Relaxed crystal structures

BaLa5Te8 (I-4), relaxed in PBEsol:
{"group": "I-4", "cell": {"a": 9.633, "c": 9.6}, "sites": [["Ba", "2a", 0, 0, 0], ["La", "2c", 0, 0.5, 0.25], ["La", "8g", 0.1267, 0.2508, 0.6284], ["Te", "8g", 0.0781, 0.1761, 0.3055], ["Te", "8g", 0.0798, 0.3352, 0.9524]]}

La3Ni4Ga2 (C2/m), relaxed in r2SCAN+rVV10:
{"group": "C2/m", "cell": {"a": 10.203, "b": 4.212, "c": 8.158, "beta": 98.54}, "sites": [["La", "2a", 0, 0, 0], ["La", "4i", 0.3763, 0, 0.6195], ["Ni", "4i", 0.0848, 0, 0.6405], ["Ni", "4i", 0.257, 0, 0.9121], ["Ga", "4i", 0.3235, 0, 0.2111]]}

Ca2LaZn (C2/m), relaxed in r2SCAN+rVV10:
{"group": "C2/m", "cell": {"a": 13.599, "b": 3.829, "c": 10.158, "beta": 91.27}, "sites": [["Ca", "4i", 0.136, 0, 0.4443], ["Ca", "4i", 0.1462, 0, 0.0733], ["La", "4i", 0.4366, 0, 0.2385], ["Zn", "4i", 0.2411, 0, 0.7375]]}

LaNiSn (Pnma), relaxed in r2SCAN+rVV10:
{"group": "Pnma", "cell": {"a": 7.833, "b": 4.723, "c": 7.143}, "sites": [["La", "4c", 0.0348, 0.25, 0.1823], ["Ni", "4c", 0.3307, 0.25, 0.925], ["Sn", "4c", 0.1771, 0.25, 0.6041]]}
